Relaxed crystal structures

Ca7BeV4O12 (P3m1), relaxed in HSE06:
{"group": "P3m1", "cell": {"a": 6.495, "c": 7.979}, "sites": [["Be", "1c", "2/3", "1/3", 0.1936], ["Ca", "3d", 0.1705, 0.8295, 0.3248], ["Ca", "1b", "1/3", "2/3", 0.6794], ["Ca", "3d", 0.8299, 0.1701, 0.6602], ["V", "1a", 0, 0, -0.0143], ["V", "3d", 0.498, 0.502, 0.99], ["O", "1b", "1/3", "2/3", 0.1381], ["O", "3d", 0.8073, 0.1927, 0.1526], ["O", "1a", 0, 0, 0.4883], ["O", "3d", 0.4907, 0.5093, 0.506], ["O", "1c", "2/3", "1/3", 0.8471], ["O", "3d", 0.1609, 0.8391, 0.8561]]}

LiCa7V4O12 (P3m1), relaxed in HSE06:
{"group": "P3m1", "cell": {"a": 6.468, "c": 7.946}, "sites": [["Li", "1c", "2/3", "1/3", 0.3833], ["Ca", "3d", 0.1671, 0.8329, 0.3231], ["Ca", "1b", "1/3", "2/3", 0.6809], ["Ca", "3d", 0.8322, 0.1678, 0.6738], ["V", "1a", 0, 0, -0.0001], ["V", "3d", 0.502, 0.498, 0.003], ["O", "1b", "1/3", "2/3", 0.1444], ["O", "3d", 0.8448, 0.1552, 0.1353], ["O", "1a", 0, 0, 0.5005], ["O", "3d", 0.5009, 0.4991, 0.5024], ["O", "1c", "2/3", "1/3", 0.8561], ["O", "3d", 0.1606, 0.8394, 0.8575]]}

LiCa5V3O9 (Cm), relaxed in HSE06:
{"group": "Cm", "cell": {"a": 5.514, "b": 9.632, "c": 7.973, "beta": 89.79}, "sites": [["Li", "2a", 1.0025, 0, 0.382], ["Ca", "4b", 0, 0.3337, 0.323], ["Ca", "2a", 0.6641, 0, 0.6746], ["Ca", "4b", 0.1661, 0.168, 0.6742], ["V", "2a", 0.3156, 0, 0.0057], ["V", "4b", 0.8374, 0.1628, 0.0042], ["O", "2a", 0.6483, 0, 0.1356], ["O", "4b", 0.169, 0.1692, 0.1394], ["O", "2a", 0.3276, 0, 0.503], ["O", "4b", 0.8347, 0.1644, 0.5025], ["O", "2a", 0.0006, 0, 0.8563], ["O", "4b", 0.4975, 0.1648, 0.8601]]}

Ca7CuV4O12 (P3m1), relaxed in HSE06:
{"group": "P3m1", "cell": {"a": 6.483, "c": 7.973}, "sites": [["Cu", "1c", "2/3", "1/3", 0.3971], ["Ca", "3d", 0.1669, 0.8331, 0.3223], ["Ca", "1b", "1/3", "2/3", 0.6845], ["Ca", "3d", 0.8328, 0.1672, 0.6751], ["V", "1a", 0, 0, -0.0008], ["V", "3d", 0.5023, 0.4977, 0.0034], ["O", "1b", "1/3", "2/3", 0.1446], ["O", "3d", 0.8463, 0.1537, 0.1324], ["O", "1a", 0, 0, 0.5005], ["O", "3d", 0.4961, 0.5039, 0.5057], ["O", "1c", "2/3", "1/3", 0.8557], ["O", "3d", 0.1607, 0.8393, 0.8572]]}

Ca7MgV4O12 (P3m1), relaxed in HSE06:
{"group": "P3m1", "cell": {"a": 6.504, "c": 7.818}, "sites": [["Mg", "1c", "2/3", "1/3", 0.3279], ["Ca", "3d", 0.1667, 0.8333, 0.3195], ["Ca", "1b", "1/3", "2/3", 0.6783], ["Ca", "3d", 0.8324, 0.1676, 0.675], ["V", "1a", 0, 0, 0.0002], ["V", "3d", 0.5016, 0.4984, 0.0014], ["O", "1b", "1/3", "2/3", 0.1437], ["O", "3d", 0.8252, 0.1748, 0.1527], ["O", "1a", 0, 0, 0.5], ["O", "3d", 0.5057, 0.4943, 0.4923], ["O", "1c", "2/3", "1/3", 0.8535], ["O", "3d", 0.1655, 0.8345, 0.8546]]}

LiCa5V3O9 (C2/m), relaxed in HSE06:
{"group": "C2/m", "cell": {"a": 5.54, "b": 9.642, "c": 15.944, "beta": 90.42}, "sites": [["Li", "4i", 0.6559, 0, 0.1942], ["Ca", "8j", 0.6589, 0.3342, 0.1634], ["Ca", "4i", 0.3295, 0, 0.3388], ["Ca", "8j", 0.8293, 0.1666, 0.3385], ["V", "2a", 0, 0, 0], ["V", "4g", 0, 0.3375, 0], ["V", "2c", 0, 0, 0.5], ["V", "4h", 0, 0.3334, 0.5], ["O", "4i", 0.3452, 0, 0.0663], ["O", "8j", 0.8293, 0.1784, 0.0657], ["O", "4i", 0.9886, 0, 0.2485], ["O", "8j", 0.4964, 0.1645, 0.2491], ["O", "4i", 0.6641, 0, 0.4269], ["O", "8j", 0.6654, 0.3329, 0.4269]]}

LiCa5V3O9 (P1), relaxed in HSE06:
{"group": "P1", "cell": {"a": 5.603, "b": 5.601, "c": 7.772, "alpha": 89.49, "beta": 90.27, "gamma": 120.28}, "sites": [["Li", "1a", 0.2755, -0.0106, 0.0048], ["V", "1a", -0.0028, 0.3254, 0.0012], ["V", "1a", 0.6707, 0.6685, 0.0022], ["V", "1a", 0.0014, 0.0024, 0.3252], ["Ca", "1a", 0.3354, 0.6753, 0.3148], ["Ca", "1a", 0.6609, 0.333, 0.3155], ["Ca", "1a", 0.6607, -0.0037, 0.6766], ["Ca", "1a", 0.0016, 0.6703, 0.6719], ["Ca", "1a", 0.334, 0.3295, 0.6748], ["O", "1a", 0.3036, 0.3234, 0.1464], ["O", "1a", -0.0045, 0.6718, 0.1498], ["O", "1a", 0.7112, 0.0164, 0.151], ["O", "1a", 0.3234, 0.0012, 0.4933], ["O", "1a", 0, 0.322, 0.4925], ["O", "1a", 0.6767, 0.6782, 0.493], ["O", "1a", -0.0084, 0.0056, 0.8519], ["O", "1a", 0.3128, 0.6369, 0.8563], ["O", "1a", 0.6972, 0.3419, 0.858]]}
